Relaxed structures: Fm-3m HfO2(111) on P63/m Ba4Ta2O9(0001)

6 cells of HfO2(111) on 2 of Ba4Ta2O9(0001), with [1-21] along [11-20]; the film is strained by −1.6% and −1.6% in the plane and +2.1% along its normal. The learned potential PET-MAD placed the film on the substrate, for up to three pairs of terminations. DFT then relaxed up to 6 Å on each side of the interface, with the rest of the substrate held and the rest of the film rigid, and the same atoms of each slab alone.

The interface (24 Ba, 42 Hf, 138 O and 12 Ta atoms), relaxed in r2SCAN+rVV10:
216
Lattice="6.0695 0 0 0 10.5126 0 0 0 60.48" pbc="T T F"
Ba 0.036 10.47 7.18
O 2.014 10.033 8.496
O 5.711 1.758 8.665
O 1.551 4.026 8.716
O 4.758 4.54 8.747
O 2.607 7.179 8.691
O 4.799 9.132 8.658
Ba 0.042 6.808 9.011
Ba 3.032 1.915 9.138
Ta 6.051 3.471 9.521
Ta 3.088 8.76 9.5
Ba 3.043 5.264 10.838
O 1.175 2.469 11.029
O 4.607 2.931 11.041
O 0.258 5 11.001
O 4.215 7.766 10.995
O 1.602 8.309 10.964
O 3.35 10.291 10.999
Ba 6.066 0.001 11.095
Ta 0 3.504 12.491
Ta 3.035 8.761 12.491
Ba 3.035 1.752 12.939
Ba 0 7.008 12.939
O 5.654 1.862 13.336
O 1.63 3.966 13.336
O 4.855 4.685 13.336
O 2.619 7.118 13.336
O 4.665 9.222 13.336
O 1.82 9.941 13.336
Ba 0 0 15.11
Ba 3.035 5.256 15.11
O 4.249 0.571 16.884
O 1.405 1.291 16.884
O 3.45 3.394 16.884
O 1.214 5.827 16.884
O 4.439 6.547 16.884
O 0.415 8.651 16.884
Ba 0 3.504 17.28
Ba 3.035 8.761 17.28
Ta 3.035 1.752 17.728
Ta 0 7.008 17.728
Ba 0 0 19.214
O 2.745 0.235 19.214
O 4.494 2.26 19.214
O 1.866 2.762 19.214
Ba 3.035 5.256 19.214
O 5.779 5.491 19.214
O 1.459 7.516 19.214
O 4.9 8.018 19.214
Ta 3.035 1.752 20.7
Ta 0 7.008 20.7
Ba 0 3.504 21.148
Ba 3.035 8.761 21.148
O 4.249 0.571 21.544
O 1.405 1.291 21.544
O 3.45 3.394 21.544
O 1.214 5.827 21.544
O 4.439 6.547 21.544
O 0.415 8.651 21.544
Ba 0 0 23.318
Ba 3.035 5.256 23.318
O 5.654 1.862 25.092
O 1.63 3.966 25.092
O 4.855 4.685 25.092
O 2.619 7.118 25.092
O 4.665 9.222 25.092
O 1.82 9.941 25.092
Ba 3.035 1.752 25.489
Ba 0 7.008 25.489
Ta 0 3.503 25.948
Ta 3.035 8.764 25.928
Ba 3.029 5.266 27.316
O 1.173 2.494 27.44
O 0.321 5.03 27.428
O 4.206 7.735 27.409
O 1.574 8.209 27.389
O 3.307 10.26 27.424
O 4.638 3.048 27.477
Ba 0.011 0.002 27.562
Ta 0.058 3.499 28.938
Ta 3.021 8.742 28.915
Ba 0.003 7.179 29.277
Ba 3.08 1.568 29.381
O 4.588 9.277 29.75
O 1.731 9.829 29.692
O 5.632 1.942 29.79
O 1.773 3.862 29.756
O 2.654 7.035 29.761
O 5.08 4.8 29.916
Ba 3.101 5.201 31.23
O 4.143 3.477 33.794
O 1.225 5.2 33.84
O 4.154 6.905 33.791
O 4.165 10.456 33.84
O 1.203 1.694 33.883
O 1.192 8.69 33.884
Hf 5.21 1.683 34.639
Hf 5.21 8.71 34.644
Hf 2.188 10.449 34.625
Hf 2.177 3.432 34.682
Hf 5.198 5.195 34.689
Hf 2.177 6.956 34.681
O 3.234 1.709 35.442
O 0.11 3.451 35.392
O 0.109 6.937 35.399
O 3.234 8.68 35.437
O 0.114 10.451 35.39
O 3.222 5.195 35.472
O 5.247 1.691 36.845
O 2.141 3.438 36.825
O 2.143 6.953 36.825
O 5.245 8.7 36.845
O 2.158 10.449 36.792
O 5.243 5.193 36.868
Hf 3.191 1.686 37.594
Hf 0.153 3.437 37.605
Hf 3.184 5.194 37.612
Hf 0.153 6.951 37.605
Hf 3.19 8.703 37.595
Hf 0.162 10.451 37.589
O 4.181 3.438 38.349
O 4.183 6.95 38.349
O 4.186 10.451 38.345
O 1.188 1.682 38.374
O 1.185 5.195 38.379
O 1.187 8.706 38.374
O 3.191 1.69 39.83
O 0.157 3.442 39.83
O 3.191 5.194 39.83
O 0.157 6.947 39.83
O 3.191 8.699 39.83
O 0.157 10.451 39.83
Hf 1.168 1.69 40.588
Hf 4.203 3.442 40.588
Hf 1.168 5.194 40.588
Hf 4.203 6.946 40.588
Hf 1.168 8.698 40.588
Hf 4.203 10.45 40.588
O 5.215 1.69 41.344
O 2.18 3.442 41.344
O 5.215 5.194 41.344
O 2.18 6.946 41.344
O 5.215 8.698 41.344
O 2.18 10.45 41.344
O 1.168 1.69 42.8
O 4.203 3.442 42.8
O 1.168 5.194 42.8
O 4.203 6.947 42.8
O 1.168 8.699 42.8
O 4.203 10.451 42.8
Hf 5.214 1.69 43.558
Hf 2.18 3.442 43.558
Hf 5.214 5.194 43.558
Hf 2.18 6.946 43.558
Hf 5.214 8.698 43.558
Hf 2.18 10.45 43.558
O 3.191 1.69 44.314
O 0.157 3.442 44.314
O 3.191 5.194 44.314
O 0.157 6.946 44.314
O 3.191 8.698 44.314
O 0.157 10.45 44.314
O 5.215 1.69 45.771
O 2.18 3.442 45.771
O 5.215 5.194 45.771
O 2.18 6.947 45.771
O 5.215 8.699 45.771
O 2.18 10.451 45.771
Hf 3.191 1.69 46.529
Hf 0.157 3.442 46.529
Hf 3.191 5.194 46.529
Hf 0.157 6.946 46.529
Hf 3.191 8.698 46.529
Hf 0.157 10.45 46.529
O 1.168 1.69 47.285
O 4.203 3.442 47.285
O 1.168 5.194 47.285
O 4.203 6.946 47.285
O 1.168 8.698 47.285
O 4.203 10.45 47.285
O 3.191 1.689 48.752
O 0.156 3.441 48.752
O 3.191 5.194 48.752
O 0.156 6.946 48.752
O 3.191 8.698 48.752
O 0.156 10.45 48.752
Hf 1.17 1.688 49.509
Hf 4.205 3.44 49.509
Hf 1.17 5.192 49.509
Hf 4.205 6.944 49.509
Hf 1.17 8.697 49.509
Hf 4.205 10.449 49.509
O 5.213 1.689 50.275
O 2.179 3.441 50.275
O 5.213 5.193 50.275
O 2.179 6.945 50.275
O 5.213 8.697 50.275
O 2.179 10.449 50.275
O 1.167 1.689 51.682
O 4.202 3.441 51.682
O 1.167 5.193 51.682
O 4.202 6.945 51.682
O 1.167 8.697 51.682
O 4.202 10.45 51.682
Hf 5.216 1.687 52.44
Hf 2.181 3.439 52.44
Hf 5.216 5.191 52.44
Hf 2.181 6.943 52.44
Hf 5.216 8.695 52.44
Hf 2.181 10.447 52.44
O 3.19 1.69 53.269
O 0.155 3.442 53.269
O 3.19 5.194 53.269
O 0.155 6.946 53.269
O 3.19 8.698 53.269
O 0.155 10.45 53.269

The strained slab of Fm-3m HfO2(111) alone (42 Hf and 84 O atoms), relaxed in r2SCAN+rVV10:
126
Lattice="6.0695 0 0 0 10.5126 0 0 0 33.6" pbc="T T F"
O 1.181 1.691 7.088
O 4.213 3.442 7.085
O 1.182 5.194 7.087
O 4.213 6.948 7.086
O 1.181 8.699 7.087
O 4.214 10.451 7.086
Hf 5.225 1.69 7.91
Hf 2.192 3.443 7.909
Hf 5.226 5.194 7.911
Hf 2.191 6.947 7.909
Hf 5.225 8.698 7.91
Hf 2.191 10.451 7.91
O 3.204 1.69 8.671
O 0.167 3.443 8.669
O 3.205 5.195 8.671
O 0.167 6.946 8.669
O 3.204 8.699 8.671
O 0.167 10.451 8.669
O 5.227 1.691 10.079
O 2.19 3.443 10.078
O 5.227 5.195 10.08
O 2.19 6.947 10.078
O 5.227 8.699 10.079
O 2.19 10.451 10.079
Hf 3.202 1.69 10.844
Hf 0.168 3.442 10.845
Hf 3.202 5.194 10.844
Hf 0.168 6.947 10.844
Hf 3.202 8.699 10.844
Hf 0.168 10.451 10.844
O 1.18 1.691 11.606
O 4.213 3.443 11.605
O 1.18 5.195 11.606
O 4.213 6.947 11.605
O 1.18 8.699 11.606
O 4.214 10.451 11.605
O 3.202 1.691 13.073
O 0.168 3.443 13.073
O 3.202 5.195 13.073
O 0.168 6.947 13.073
O 3.202 8.699 13.073
O 0.168 10.451 13.073
Hf 1.179 1.691 13.831
Hf 4.214 3.443 13.831
Hf 1.179 5.195 13.831
Hf 4.214 6.947 13.831
Hf 1.179 8.699 13.831
Hf 4.214 10.451 13.831
O 5.226 1.691 14.587
O 2.191 3.443 14.587
O 5.226 5.195 14.587
O 2.191 6.947 14.587
O 5.226 8.699 14.587
O 2.191 10.451 14.587
O 1.179 1.691 16.044
O 4.214 3.443 16.044
O 1.179 5.195 16.044
O 4.214 6.947 16.044
O 1.179 8.699 16.044
O 4.214 10.451 16.044
Hf 5.225 1.691 16.802
Hf 2.191 3.443 16.802
Hf 5.225 5.195 16.802
Hf 2.191 6.947 16.802
Hf 5.225 8.699 16.802
Hf 2.191 10.451 16.802
O 3.202 1.691 17.558
O 0.168 3.443 17.558
O 3.202 5.195 17.558
O 0.168 6.947 17.558
O 3.202 8.699 17.558
O 0.168 10.451 17.558
O 5.226 1.691 19.015
O 2.191 3.443 19.015
O 5.226 5.195 19.015
O 2.191 6.947 19.015
O 5.226 8.699 19.015
O 2.191 10.451 19.015
Hf 3.202 1.691 19.772
Hf 0.167 3.443 19.772
Hf 3.202 5.195 19.772
Hf 0.167 6.947 19.772
Hf 3.202 8.699 19.772
Hf 0.167 10.451 19.772
O 1.179 1.691 20.529
O 4.214 3.443 20.529
O 1.179 5.195 20.529
O 4.214 6.947 20.529
O 1.179 8.699 20.529
O 4.214 10.451 20.529
O 3.201 1.69 21.995
O 0.167 3.442 21.995
O 3.201 5.194 21.995
O 0.167 6.946 21.995
O 3.201 8.699 21.995
O 0.167 10.451 21.995
Hf 1.181 1.689 22.753
Hf 4.216 3.441 22.753
Hf 1.181 5.193 22.753
Hf 4.216 6.945 22.753
Hf 1.181 8.697 22.753
Hf 4.216 10.45 22.753
O 5.224 1.69 23.519
O 2.189 3.442 23.519
O 5.224 5.194 23.519
O 2.189 6.946 23.519
O 5.224 8.698 23.519
O 2.189 10.45 23.519
O 1.178 1.69 24.925
O 4.213 3.442 24.925
O 1.178 5.194 24.925
O 4.213 6.946 24.925
O 1.178 8.698 24.925
O 4.213 10.45 24.925
Hf 5.227 1.687 25.684
Hf 2.192 3.44 25.684
Hf 5.227 5.192 25.684
Hf 2.192 6.944 25.684
Hf 5.227 8.696 25.684
Hf 2.192 10.448 25.684
O 3.201 1.691 26.513
O 0.166 3.443 26.513
O 3.201 5.195 26.513
O 0.166 6.947 26.513
O 3.201 8.699 26.513
O 0.166 10.451 26.513
